Relaxed structures from a DFT study of one He atom on free-standing pristine monolayer 1H-MoS2

They can include metastable forms, forms that only their symmetry keeps from distorting, and reference structures, such as a clean host or a free molecule. Many lattices were held, and may come from another functional. Learned potentials proposed many of the starting structures, and made any amorphous part.

A sheet (1 He, 27 Mo and 54 S atoms), relaxed in r2SCAN+rVV10:
82
Lattice="14.2902 8.2505 0 -14.2902 8.2505 0 0 0 17" pbc="T T F"
S -1.587 0.916 5.215
S 1.587 0.916 5.215
S -6.351 3.667 5.214
S -3.175 3.667 5.215
S 0 3.667 5.215
S 3.175 3.667 5.215
S 6.351 3.667 5.214
S -11.115 6.417 5.215
S -7.939 6.417 5.214
S -4.763 6.417 5.214
S -1.588 6.417 5.214
S 1.588 6.417 5.214
S 4.763 6.417 5.215
S 7.939 6.417 5.214
S 11.115 6.417 5.215
S -9.528 9.167 5.214
S -6.352 9.167 5.214
S -3.176 9.168 5.214
S 0 9.168 5.214
S 3.175 9.168 5.214
S 6.351 9.167 5.214
S 9.527 9.167 5.215
S -4.764 11.917 5.214
S -1.588 11.918 5.214
S 1.587 11.918 5.215
S 4.763 11.918 5.214
S 0 14.668 5.215
Mo -3.175 1.833 6.774
Mo 0 1.833 6.774
Mo 3.175 1.833 6.774
Mo -7.939 4.584 6.774
Mo -4.764 4.583 6.774
Mo -1.588 4.584 6.774
Mo 1.587 4.584 6.774
Mo 4.763 4.583 6.774
Mo 7.939 4.584 6.774
Mo -12.703 7.334 6.774
Mo -9.527 7.334 6.774
Mo -6.352 7.334 6.774
Mo -3.176 7.334 6.774
Mo 0 7.334 6.774
Mo 3.175 7.334 6.774
Mo 6.351 7.334 6.774
Mo 9.527 7.334 6.774
Mo 12.702 7.334 6.774
Mo -7.94 10.084 6.774
Mo -4.764 10.084 6.774
Mo -1.588 10.085 6.774
Mo 1.587 10.084 6.774
Mo 4.763 10.084 6.774
Mo 7.939 10.084 6.774
Mo -3.176 12.834 6.774
Mo -0.001 12.835 6.774
Mo 3.176 12.834 6.774
S -1.587 0.916 8.334
S 1.587 0.916 8.334
S -6.351 3.667 8.333
S -3.176 3.667 8.333
S 0 3.667 8.334
S 3.175 3.667 8.333
S 6.351 3.667 8.333
S -11.115 6.417 8.333
S -7.939 6.417 8.333
S -4.763 6.417 8.333
S -1.588 6.418 8.333
S 1.587 6.418 8.333
S 4.763 6.417 8.333
S 7.939 6.417 8.333
S 11.115 6.417 8.334
S -9.527 9.167 8.333
S -6.352 9.167 8.333
S -3.176 9.168 8.333
S 0 9.168 8.333
S 3.175 9.168 8.333
S 6.351 9.167 8.333
S 9.527 9.167 8.333
S -4.764 11.917 8.333
S -1.588 11.918 8.333
S 1.587 11.918 8.333
S 4.763 11.917 8.333
S 0 14.668 8.333
He 1.582 14.636 11.786

A sheet (1 He, 27 Mo and 54 S atoms), relaxed in r2SCAN+rVV10:
82
Lattice="14.2902 8.2505 0 -14.2902 8.2505 0 0 0 17" pbc="T T F"
S -1.588 0.915 5.319
S 1.587 0.915 5.319
S -6.352 3.666 5.32
S -3.176 3.666 5.32
S 0 3.666 5.319
S 3.175 3.666 5.32
S 6.35 3.666 5.321
S -11.115 6.416 5.32
S -7.939 6.416 5.32
S -4.764 6.416 5.321
S -1.588 6.417 5.32
S 1.587 6.416 5.32
S 4.763 6.416 5.321
S 7.938 6.416 5.32
S 11.114 6.416 5.32
S -9.528 9.166 5.321
S -6.352 9.166 5.321
S -3.176 9.166 5.32
S 0 9.166 5.32
S 3.175 9.166 5.321
S 6.351 9.166 5.321
S 9.526 9.166 5.32
S -4.764 11.917 5.32
S -1.588 11.916 5.32
S 1.587 11.916 5.32
S 4.763 11.916 5.32
S 0 14.667 5.319
Mo -3.176 1.832 6.879
Mo -0.001 1.832 6.879
Mo 3.174 1.832 6.88
Mo -7.94 4.583 6.88
Mo -4.764 4.582 6.88
Mo -1.588 4.583 6.879
Mo 1.587 4.583 6.879
Mo 4.763 4.582 6.88
Mo 7.938 4.583 6.88
Mo -12.703 7.333 6.879
Mo -9.527 7.333 6.88
Mo -6.352 7.333 6.88
Mo -3.176 7.333 6.879
Mo -0.001 7.333 6.879
Mo 3.175 7.333 6.88
Mo 6.351 7.333 6.88
Mo 9.526 7.333 6.879
Mo 12.702 7.333 6.879
Mo -7.94 10.083 6.88
Mo -4.764 10.083 6.88
Mo -1.588 10.083 6.879
Mo 1.587 10.083 6.88
Mo 4.763 10.083 6.88
Mo 7.939 10.083 6.879
Mo -3.176 12.833 6.879
Mo -0.001 12.834 6.879
Mo 3.175 12.833 6.879
S -1.587 0.915 8.438
S 1.586 0.915 8.439
S -6.352 3.666 8.439
S -3.176 3.666 8.439
S -0.001 3.666 8.438
S 3.174 3.666 8.439
S 6.351 3.666 8.44
S -11.115 6.416 8.439
S -7.94 6.416 8.439
S -4.764 6.416 8.439
S -1.588 6.416 8.439
S 1.587 6.416 8.439
S 4.763 6.416 8.439
S 7.939 6.416 8.439
S 11.115 6.416 8.439
S -9.528 9.166 8.439
S -6.352 9.166 8.439
S -3.176 9.166 8.438
S -0.001 9.166 8.439
S 3.175 9.167 8.439
S 6.351 9.166 8.439
S 9.526 9.166 8.438
S -4.764 11.917 8.439
S -1.588 11.916 8.438
S 1.587 11.917 8.439
S 4.763 11.917 8.439
S -0.001 14.668 8.438
He 14.166 8.181 11.681

A sheet (1 He, 27 Mo and 54 S atoms), relaxed in r2SCAN+rVV10:
82
Lattice="14.2902 8.2505 0 -14.2902 8.2505 0 0 0 17" pbc="T T F"
He -14.144 8.285 5.16
S -1.587 0.918 8.721
S 1.587 0.918 8.721
S -6.351 3.668 8.719
S -3.175 3.668 8.721
S 0 3.668 8.721
S 3.175 3.668 8.721
S 6.351 3.668 8.72
S -11.115 6.419 8.721
S -7.939 6.419 8.72
S -4.764 6.418 8.72
S -1.588 6.418 8.721
S 1.588 6.418 8.721
S 4.763 6.418 8.721
S 7.939 6.419 8.72
S 11.115 6.419 8.721
S -9.528 9.168 8.721
S -6.351 9.169 8.72
S -3.176 9.168 8.72
S 0 9.168 8.72
S 3.175 9.168 8.72
S 6.351 9.168 8.72
S 9.528 9.168 8.721
S -4.763 11.919 8.72
S -1.587 11.919 8.721
S 1.587 11.919 8.721
S 4.763 11.919 8.72
S 0 14.67 8.721
Mo -3.175 1.834 10.28
Mo 0 1.834 10.281
Mo 3.175 1.834 10.28
Mo -7.939 4.585 10.279
Mo -4.764 4.585 10.279
Mo -1.588 4.585 10.281
Mo 1.588 4.585 10.281
Mo 4.763 4.584 10.28
Mo 7.939 4.585 10.279
Mo -12.703 7.335 10.281
Mo -9.527 7.335 10.28
Mo -6.352 7.335 10.279
Mo -3.176 7.335 10.279
Mo 0 7.335 10.28
Mo 3.175 7.335 10.28
Mo 6.351 7.335 10.28
Mo 9.527 7.335 10.28
Mo 12.703 7.335 10.281
Mo -7.939 10.085 10.279
Mo -4.763 10.085 10.279
Mo -1.588 10.085 10.28
Mo 1.587 10.085 10.28
Mo 4.763 10.085 10.279
Mo 7.939 10.085 10.279
Mo -3.176 12.835 10.28
Mo 0 12.836 10.28
Mo 3.176 12.835 10.28
S -1.588 0.918 11.84
S 1.587 0.917 11.84
S -6.352 3.668 11.839
S -3.177 3.668 11.84
S 0 3.668 11.84
S 3.176 3.668 11.84
S 6.352 3.668 11.839
S -11.115 6.418 11.84
S -7.939 6.418 11.839
S -4.764 6.418 11.839
S -1.588 6.419 11.839
S 1.588 6.418 11.84
S 4.763 6.418 11.839
S 7.939 6.418 11.839
S 11.115 6.418 11.84
S -9.527 9.169 11.839
S -6.351 9.168 11.839
S -3.176 9.169 11.839
S 0 9.168 11.839
S 3.176 9.168 11.839
S 6.351 9.168 11.839
S 9.527 9.169 11.839
S -4.764 11.919 11.839
S -1.587 11.919 11.84
S 1.587 11.919 11.84
S 4.764 11.918 11.839
S 0 14.669 11.84
